Relaxed structures: PtPd6Ag

In PtPd6Ag, one Pd atom in 24 was replaced by Fe or Cd. All runs used one cell of 32 atoms, in which the atoms and the lattice relaxed.

PtPd6Ag (Fm-3m), relaxed in PBEsol:
{"group": "Fm-3m", "cell": {"a": 7.797}, "sites": [["Ag", "4b", 0, 0, 0.5], ["Pd", "24d", 0, 0.25, 0.25], ["Pt", "4a", 0, 0, 0]]}

PtPd6Ag (Fm-3m), relaxed in HSE06:
{"group": "Fm-3m", "cell": {"a": 7.862}, "sites": [["Ag", "4b", 0, 0, 0.5], ["Pd", "24d", 0, 0.25, 0.25], ["Pt", "4a", 0, 0, 0]]}

Fe substituting for Pd in PtPd6Ag (Fm-3m), 1 in 24, spin-polarized, relaxed in r2SCAN:
{"group": "Cmmm", "cell": {"a": 11.1, "b": 11.123, "c": 7.854}, "sites": [["Ag", "4h", 0.2483, 0, 0.5], ["Ag", "4i", 0, 0.2514, 0], ["Fe", "2a", 0, 0, 0], ["Pd", "2b", 0, 0.5, 0], ["Pd", "2c", 0, 0.5, 0.5], ["Pd", "2d", 0, 0, 0.5], ["Pd", "4e", 0.25, 0.25, 0], ["Pd", "4f", 0.25, 0.25, 0.5], ["Pd", "16r", 0.1225, 0.1235, 0.2452], ["Pd", "16r", 0.126, 0.3749, 0.2503], ["Pt", "4g", 0.2464, 0, 0], ["Pt", "4j", 0, 0.2485, 0.5]]}

Fe substituting for Pd in PtPd6Ag (Fm-3m), 1 in 24, spin-polarized, relaxed in PBEsol:
{"group": "Cmmm", "cell": {"a": 11.007, "b": 11.008, "c": 7.79}, "sites": [["Ag", "4g", 0.25, 0, 0], ["Ag", "4j", 0, 0.2515, 0.5], ["Fe", "2b", 0, 0.5, 0], ["Pd", "2a", 0, 0, 0], ["Pd", "2c", 0, 0.5, 0.5], ["Pd", "2d", 0, 0, 0.5], ["Pd", "4e", 0.25, 0.25, 0], ["Pd", "4f", 0.25, 0.25, 0.5], ["Pd", "16r", 0.1235, 0.3771, 0.2457], ["Pd", "16r", 0.1252, 0.1258, 0.25], ["Pt", "4h", 0.2485, 0.5, 0.5], ["Pt", "4i", 0, 0.2533, 0]]}

Fe substituting for Pd in PtPd6Ag (Fm-3m), 1 in 24, spin-polarized, relaxed in HSE06:
{"group": "Cmmm", "cell": {"a": 11.094, "b": 11.151, "c": 7.858}, "sites": [["Ag", "4h", 0.2479, 0, 0.5], ["Ag", "4i", 0, 0.253, 0], ["Fe", "2a", 0, 0, 0], ["Pd", "2b", 0, 0.5, 0], ["Pd", "2c", 0, 0.5, 0.5], ["Pd", "2d", 0, 0, 0.5], ["Pd", "4e", 0.25, 0.25, 0], ["Pd", "4f", 0.25, 0.25, 0.5], ["Pd", "16r", 0.1216, 0.1235, 0.245], ["Pd", "16r", 0.1268, 0.3748, 0.2509], ["Pt", "4g", 0.2461, 0, 0], ["Pt", "4j", 0, 0.2485, 0.5]]}

Cd substituting for Pd in PtPd6Ag (Fm-3m), 1 in 24, relaxed in r2SCAN:
{"group": "Cmmm", "cell": {"a": 11.11, "b": 11.146, "c": 7.91}, "sites": [["Ag", "4g", 0.2478, 0, 0], ["Ag", "4j", 0, 0.2504, 0.5], ["Cd", "2b", 0, 0.5, 0], ["Pd", "2a", 0, 0, 0], ["Pd", "2c", 0, 0.5, 0.5], ["Pd", "2d", 0, 0, 0.5], ["Pd", "4e", 0.25, 0.25, 0], ["Pd", "4f", 0.25, 0.25, 0.5], ["Pd", "16r", 0.1252, 0.1252, 0.251], ["Pd", "16r", 0.1253, 0.3746, 0.2502], ["Pt", "4h", 0.2485, 0.5, 0.5], ["Pt", "4i", 0, 0.2468, 0]]}

Cd substituting for Pd in PtPd6Ag (Fm-3m), 1 in 24, relaxed in PBEsol:
{"group": "Cmmm", "cell": {"a": 11.019, "b": 11.053, "c": 7.84}, "sites": [["Ag", "4g", 0.2483, 0, 0], ["Ag", "4j", 0, 0.2501, 0.5], ["Cd", "2b", 0, 0.5, 0], ["Pd", "2a", 0, 0, 0], ["Pd", "2c", 0, 0.5, 0.5], ["Pd", "2d", 0, 0, 0.5], ["Pd", "4e", 0.25, 0.25, 0], ["Pd", "4f", 0.25, 0.25, 0.5], ["Pd", "16r", 0.1251, 0.125, 0.2508], ["Pd", "16r", 0.1254, 0.3744, 0.2507], ["Pt", "4h", 0.2489, 0.5, 0.5], ["Pt", "4i", 0, 0.2467, 0]]}

Cd substituting for Pd in PtPd6Ag (Fm-3m), 1 in 24, relaxed in HSE06:
{"group": "Cmmm", "cell": {"a": 11.053, "b": 11.133, "c": 7.964}, "sites": [["Ag", "4g", 0.2474, 0, 0], ["Ag", "4j", 0, 0.2507, 0.5], ["Cd", "2b", 0, 0.5, 0], ["Pd", "2a", 0, 0, 0], ["Pd", "2c", 0, 0.5, 0.5], ["Pd", "2d", 0, 0, 0.5], ["Pd", "4e", 0.25, 0.25, 0], ["Pd", "4f", 0.25, 0.25, 0.5], ["Pd", "16r", 0.125, 0.3747, 0.2493], ["Pd", "16r", 0.1253, 0.1252, 0.2513], ["Pt", "4h", 0.2467, 0.5, 0.5], ["Pt", "4i", 0, 0.2468, 0]]}
